Relaxed surfaces of InAsZnSe (Pmn21)

Miller indices refer to the conventional cell with roughly a = 4.2 Å, b = 8.3 Å, c = 5.9 Å. A slab's termination, or an adsorbate's site, needn't be the most stable one. Unless it was free, the lattice is the bulk crystal's, which may come from another functional.

A (010) slab (4 As, 4 In, 4 Se and 4 Zn atoms), relaxed in r2SCAN+rVV10:
16
Lattice="4.1689 0 0 0 5.8349 0 0 0 29.0926" pbc="T T F"
Se 0 1.539 7.061
Zn 2.084 2.635 7.683
As 2.084 4.443 9.231
In 0 0.138 9.308
In 2.084 3.047 11.442
As 0 1.504 11.545
Zn 0 0.11 13.517
Se 2.084 4.564 13.631
Se 0 1.647 15.462
Zn 2.084 3.027 15.576
As 2.084 4.422 17.548
In 0 0.13 17.651
In 2.084 3.056 19.785
As 0 1.526 19.862
Zn 0 5.553 21.41
Se 2.084 4.456 22.032

A (100) slab (6 As, 6 In, 6 Se and 6 Zn atoms), relaxed in r2SCAN+rVV10:
24
Lattice="5.8349 0 0 0 8.3102 0 0 0 24.7623" pbc="T T F"
As 1.589 1.164 6.78
Se 1.543 5.071 7.159
In 0.367 7.362 7.608
Zn 0.377 3.006 7.719
In 2.867 1.04 9.081
Zn 2.869 5.151 9.206
Se 4.409 3.204 9.34
As 4.259 7.139 9.276
As 1.402 1.176 11.263
Se 1.492 5.095 11.318
Zn 5.808 3.125 11.416
In 5.807 7.307 11.389
Zn 2.891 5.185 13.346
In 2.889 1.003 13.374
Se 4.409 3.215 13.444
As 4.319 7.135 13.499
Se 1.491 5.106 15.422
As 1.341 1.171 15.487
Zn 5.786 3.159 15.556
In 5.785 7.27 15.681
Zn 3.295 5.304 17.043
In 3.284 0.948 17.154
Se 4.461 3.24 17.603
As 4.506 7.146 17.982

A (122) slab (10 As, 10 In, 10 Se and 10 Zn atoms), relaxed in r2SCAN+rVV10 with the first 8 atoms held:
40
Lattice="10.1541 0 0 3.353 9.6085 0 0 0 22.8433" pbc="T T F"
As 10.024 6.36 11.314
Zn 5.874 1.504 11.404
Se 6.609 3.894 11.425
In 9.282 3.88 11.449
In 2.47 6.295 11.427
Zn 5.905 8.691 11.437
Se 3.404 1.432 11.529
As 3.487 8.678 11.461
As 3.44 1.623 6.948
As 3.169 8.831 6.892
Se 9.928 6.394 7.212
Se 6.709 3.992 7.281
In 5.67 9.028 7.626
In 2.324 6.556 7.737
Zn 5.664 1.868 7.789
Zn 9.013 4.244 7.831
In 2.541 2.597 9.216
In 9.314 0.207 9.288
As 10.083 2.69 9.271
Zn 5.942 5.085 9.308
Zn 9.248 7.51 9.311
Se 6.641 0.29 9.364
As 3.515 5.011 9.402
Se 6.771 7.449 9.442
As 6.708 0.321 13.356
Se 6.675 7.402 13.405
In 9.302 0.32 13.545
Zn 2.499 2.663 13.556
As 10.235 2.739 13.604
Se 3.401 4.992 13.564
Zn 5.916 5.004 13.617
In 9.362 7.432 13.63
Zn 5.653 8.942 14.935
In 5.736 1.924 15.096
Zn 12.39 6.513 15.088
In 9.021 4.317 15.282
Se 3.206 1.457 15.591
Se 3.398 8.599 15.648
As 6.492 4.232 15.876
As 10.159 6.542 15.951

A (110) slab (6 As, 6 In, 6 Se and 6 Zn atoms), relaxed in r2SCAN+rVV10:
24
Lattice="5.8349 0 0 0 9.2972 0 0 0 26.4805" pbc="T T F"
As 4.588 0.057 7.779
Zn 3.026 7.754 8.349
Se 1.439 6.251 9.036
In 3.363 1.64 9.426
In 0.024 8.346 9.914
Se 4.502 3.875 9.987
Zn 2.888 5.476 10.932
As 1.364 1.067 10.951
As 4.302 7.305 11.747
Zn 5.794 2.897 11.825
Se 1.519 4.552 12.781
In 2.899 9.254 12.775
Se 4.436 1.941 13.699
In 5.816 6.537 13.706
Zn 2.877 3.596 14.655
As 1.384 8.485 14.734
Zn 5.806 1.017 15.548
As 4.281 5.427 15.529
Se 1.585 2.618 16.494
In 2.942 7.444 16.567
In 0.445 4.853 17.055
Se 4.356 0.242 17.444
Zn 0.108 8.036 18.132
As 1.671 6.436 18.702

A (010) slab (6 As, 6 In, 6 Se and 6 Zn atoms), relaxed in r2SCAN+rVV10 with the first 10 atoms held:
24
Lattice="4.1689 0 0 0 5.8349 0 0 0 37.4028" pbc="T T F"
Se 2.084 4.5 13.612
Se 0 1.582 15.48
Zn 2.084 2.962 15.552
As 2.084 4.373 17.516
In 0 0.068 17.684
In 2.084 2.986 19.719
As 0 1.456 19.887
Zn 0 0.044 21.851
Se 2.084 4.5 21.923
Se 0 1.582 23.79
Se 0 1.469 7.058
Zn 2.084 2.568 7.672
As 2.084 4.377 9.219
In 0 0.071 9.308
In 2.084 2.98 11.427
As 0 1.438 11.545
Zn 0 0.051 13.526
Zn 2.084 2.969 23.877
As 2.084 4.356 25.858
In 0 0.062 25.976
In 2.084 2.989 28.095
As 0 1.46 28.184
Zn 0 5.486 29.731
Se 2.084 4.387 30.345
